Relaxed surfaces of Sr19O20 (P4/n)

Miller indices refer to the conventional cell with roughly a = 8.1 Å, c = 20.6 Å. A slab's termination, or an adsorbate's site, needn't be the most stable one. Unless it was free, the lattice is the bulk crystal's, which may come from another functional.

A (311) slab (160 O and 152 Sr atoms), relaxed in r2SCAN with the first 141 atoms held:
312
Lattice="22.2345 0 0 8.9653 24.1679 0 0 0 27.6949" pbc="T T F"
O 21.186 3.959 11.737
Sr 25.658 16.066 11.724
O 9.29 9.385 11.819
Sr 7.035 10.777 11.857
Sr 13.771 21.457 11.896
O 11.469 22.902 11.857
O 8.848 0.804 12.027
Sr 1.372 3.08 12.047
Sr 9.772 3.235 11.972
O 10.869 5.591 12.029
Sr 11.566 8.095 12.032
Sr 19.94 8.256 12.014
O 12.465 10.535 11.973
Sr 13.347 12.887 12.014
O 14.237 15.31 11.965
Sr 15.148 17.75 12.001
O 16.041 20.198 12.035
O 24.483 20.325 12
Sr 16.957 22.611 11.99
Sr 6.355 1.538 12.098
O 10.851 13.698 12.109
O 5.83 15.154 12.055
O 17.36 8.83 12.213
Sr 21.857 20.989 12.223
O 3.728 2.203 12.321
O 12.17 2.329 12.286
Sr 13.063 4.777 12.32
O 22.382 7.373 12.266
Sr 14.865 9.64 12.307
O 15.747 11.992 12.349
Sr 8.272 14.271 12.307
Sr 16.645 14.432 12.289
O 17.342 16.936 12.293
Sr 18.44 19.292 12.35
Sr 26.84 19.447 12.274
O 19.364 21.723 12.294
Sr 20.22 24.084 12.332
Sr 14.441 1.07 12.426
O 13.974 7.218 12.356
Sr 21.176 11.75 12.464
O 18.921 13.142 12.502
O 25.708 23.793 12.465
Sr 2.553 6.461 12.597
O 7.026 18.568 12.585
O 16.794 3.393 12.816
O 23.58 10.783 12.765
O 20.982 18.795 12.777
Sr 28.047 22.883 12.78
O 4.903 5.593 12.949
Sr 16.475 6.707 12.851
O 18.179 2.879 13
Sr 22.29 15.101 12.951
Sr 9.436 17.651 12.977
Sr 3.761 9.898 13.103
Sr 18.024 10.956 13.053
O 8.224 21.978 13.083
O 22.543 23.107 13.067
Sr 20.392 2.058 13.294
O 24.664 14.22 13.266
O 6.128 9.062 13.413
Sr 10.673 21.145 13.427
O 19.095 6.326 13.466
Sr 23.515 18.41 13.452
O 0.559 1.167 13.613
Sr 27.065 13.33 13.585
Sr 7.199 4.432 13.826
Sr 21.462 5.49 13.776
O 11.645 16.448 13.813
O 25.964 17.577 13.796
Sr 2.933 0.287 13.929
O 20.32 9.795 13.93
O 7.044 12.509 13.879
Sr 24.752 21.905 13.902
Sr 8.748 8.681 14.028
O 23.877 4.605 14.114
O 8.429 11.995 14.064
Sr 28.376 16.672 14.099
O 13.207 20.761 14.102
Sr 22.67 8.926 14.282
O 27.163 20.987 14.295
O 6.302 2.245 14.377
Sr 4.047 3.637 14.415
O 8.48 15.762 14.415
O 9.476 3.396 14.531
O 11.248 8.17 14.523
Sr 10.782 14.317 14.454
Sr 13.968 15.471 14.548
Sr 15.749 20.264 14.529
Sr 8.578 0.955 14.59
Sr 16.951 1.116 14.572
Sr 10.358 5.748 14.572
O 25.076 8.015 14.613
Sr 12.16 10.611 14.559
O 13.052 13.058 14.593
O 21.494 13.185 14.558
O 14.825 17.833 14.585
Sr 29.583 20.109 14.605
O 16.846 22.619 14.586
O 7.863 6.558 14.667
Sr 12.332 18.566 14.656
O 19.393 0.233 14.824
O 14.372 1.69 14.771
Sr 13.657 7.293 14.847
Sr 23.851 12.307 14.832
Sr 18.868 13.85 14.781
O 18.147 19.358 14.844
O 10.986 0.078 14.914
Sr 11.876 2.5 14.865
O 12.758 4.852 14.907
Sr 5.283 7.132 14.865
O 14.354 9.797 14.851
Sr 15.451 12.152 14.908
O 16.375 14.583 14.852
Sr 17.231 16.945 14.89
O 9.705 19.231 14.879
Sr 19.04 21.805 14.878
Sr 18.188 4.611 15.022
O 22.72 16.654 15.022
Sr 20.418 18.099 14.984
O 15.933 6.003 15.06
O 26.272 11.429 15.143
Sr 30.764 23.49 15.155
O 20.592 3.643 15.323
O 17.993 11.655 15.335
Sr 25.059 15.744 15.338
O 22.77 20.421 15.374
Sr 22.452 23.735 15.409
Sr 19.301 7.962 15.508
Sr 6.448 10.511 15.535
O 10.88 22.621 15.507
Sr 15.036 3.816 15.611
O 27.47 14.839 15.641
O 19.554 15.968 15.625
O 24.156 19.907 15.558
Sr 23.007 2.758 15.661
O 21.676 7.081 15.824
Sr 26.369 19.086 15.852
O 3.139 1.922 15.971
Sr 20.527 11.271 16.01
Sr 7.684 14.006 15.985
O 25.072 23.354 16.024
O 24.098 16.986 8.161
O 22.706 17.472 8.292
Sr 26.272 16.151 8.357
Sr 20.897 8.58 8.587
Sr 13.606 18.575 8.631
O 6.454 15.173 8.721
O 25.506 20.744 8.673
Sr 27.594 19.876 8.831
Sr 15.069 22.847 8.818
O 23.022 7.733 8.959
O 10.618 10.971 9.023
Sr 8.629 14.292 8.983
Sr 3.164 6.799 9.137
O 8.898 6.575 9.153
O 12.299 16.797 9.21
Sr 7.629 4.761 9.267
Sr 9.686 8.802 9.283
Sr 12.861 10.494 9.324
O 7.763 18.937 9.252
O 14.231 20.797 9.301
O 17.253 22.467 9.42
O 9.972 3.17 9.526
Sr 15.847 3.956 9.516
Sr 11.014 5.537 9.538
O 5.376 5.886 9.549
Sr 14.535 15.166 9.478
Sr 22.799 15.417 9.522
O 15.538 17.642 9.487
Sr 10.003 18.051 9.511
Sr 24.063 19.121 9.519
Sr 9.302 0.784 9.552
O 11.957 7.959 9.604
O 13.997 12.781 9.645
Sr 16.576 19.963 9.605
Sr 19.845 21.582 9.643
O 18.475 3.168 9.662
Sr 12.62 2.193 9.796
Sr 20.782 2.258 9.846
O 13.462 4.692 9.81
O 15.322 9.47 9.751
O 25.396 14.466 9.823
O 19.878 6.992 9.894
Sr 14.196 7.098 9.89
Sr 17.429 8.284 9.912
Sr 16.084 11.953 9.886
O 17.032 14.28 9.871
O 20.222 15.858 9.889
Sr 17.937 16.703 9.856
O 18.749 19.12 9.946
O 20.332 24.148 9.891
O 26.694 17.85 10.032
O 21.848 20.397 9.974
Sr 5.467 13.515 10.149
O 15.092 1.867 10.233
O 0.963 1.422 10.269
Sr 22.138 5.862 10.301
O 19.697 10.229 10.263
Sr 19.623 13.716 10.269
O 16.564 6.14 10.414
Sr 6.762 16.999 10.422
Sr 21.076 18.117 10.351
Sr 3.195 0.474 10.529
O 21.157 9.992 10.502
O 7.83 12.696 10.535
Sr 25.285 22.107 10.468
O 2.274 5.095 10.6
O 9.16 16.109 10.669
Sr 23.434 9.151 10.875
O 27.734 21.233 10.865
O 14.541 23.712 10.894
Sr 17.532 1.47 11.014
Sr 4.604 4.185 10.978
O 3.514 8.175 11.11
O 22.1 13.469 11.063
Sr 7.802 20.378 11.145
Sr 18.781 4.932 11.172
Sr 10.21 11.576 11.224
O 20.045 0.645 11.348
Sr 24.45 12.748 11.282
O 7.083 3.713 11.432
Sr 5.867 7.323 11.419
Sr 11.724 15.86 11.436
O 10.061 19.576 11.42
O 23.283 16.793 11.503
O 4.609 11.76 11.703
O 11.314 18.811 11.7
Sr 9.069 23.822 11.65
Sr 24.024 6.214 16.06
O 28.663 18.249 16.112
O 22.9 10.362 16.222
O 17.392 2.613 16.347
Sr 22.018 14.803 16.287
O 4.03 5.336 16.437
O 8.734 9.25 16.43
Sr 8.927 17.28 16.447
Sr 27.407 22.517 16.42
Sr 13.158 21.414 16.548
Sr 5.743 1.605 16.59
O 5.345 4.646 16.593
Sr 25.341 9.478 16.572
O 10.251 13.397 16.593
O 24.176 13.899 16.611
Sr 19.721 1.759 16.712
O 29.754 21.729 16.786
O 5.413 8.38 16.892
O 12.382 19.15 16.923
O 8.19 1.09 17.003
Sr 9.211 3.423 17.033
Sr 7.84 7.173 16.982
Sr 11.071 8.271 16.992
Sr 26.683 13.008 17.007
O 13.881 15.409 17.002
O 15.548 20.376 16.955
O 14.014 23.644 17.014
O 22.071 0.862 17.063
O 9.932 5.929 17.124
O 18.613 6.258 17.081
O 11.863 10.636 17.117
Sr 12.61 13.133 17.077
Sr 23.043 18.311 17.095
Sr 16.332 22.804 17.068
O 11.29 2.598 17.24
O 6.691 12.154 17.165
Sr 14.405 17.992 17.223
O 13.348 7.444 17.252
Sr 9.359 11.414 17.342
Sr 15.923 14.614 17.33
Sr 17.761 19.596 17.294
Sr 10.159 20.392 17.301
Sr 10.792 0.147 17.432
Sr 20.827 5.281 17.355
Sr 14.226 9.727 17.406
O 15.334 12.178 17.38
O 25.301 17.433 17.37
O 18.767 21.821 17.397
Sr 11.357 24.025 17.372
Sr 15.872 6.476 17.457
O 19.699 9.599 17.529
O 17.025 17.045 17.472
O 20.297 18.558 17.476
Sr 24.171 21.625 17.533
O 23.245 4.508 17.638
Sr 12.471 4.927 17.554
Sr 17.414 10.81 17.571
Sr 27.698 16.486 17.594
O 21.89 22.907 17.631
O 14.709 4.429 17.816
Sr 22.055 8.687 17.836
O 26.474 20.579 17.833
Sr 16.553 1.098 17.871
O 7.682 15.768 17.888
Sr 19.201 16.599 17.89
Sr 3.167 3.606 18.048
O 24.394 7.727 18.088
Sr 28.906 19.786 18.119
O 18.71 0.147 18.152
O 16.567 8.773 18.186
Sr 20.971 20.881 18.319
O 8.78 18.717 18.411
Sr 4.374 6.871 18.511
Sr 30.156 23.377 18.517
O 11.463 21.99 18.627
O 23.276 19.84 18.815
O 10.067 22.476 18.753
Sr 18.805 7.774 18.882
O 21.135 6.896 19.146
Sr 25.66 18.895 19.292
O 27.965 17.972 19.495
Sr 23.398 5.988 19.603
O 3.363 5.167 19.686
Sr 7.938 17.082 19.759
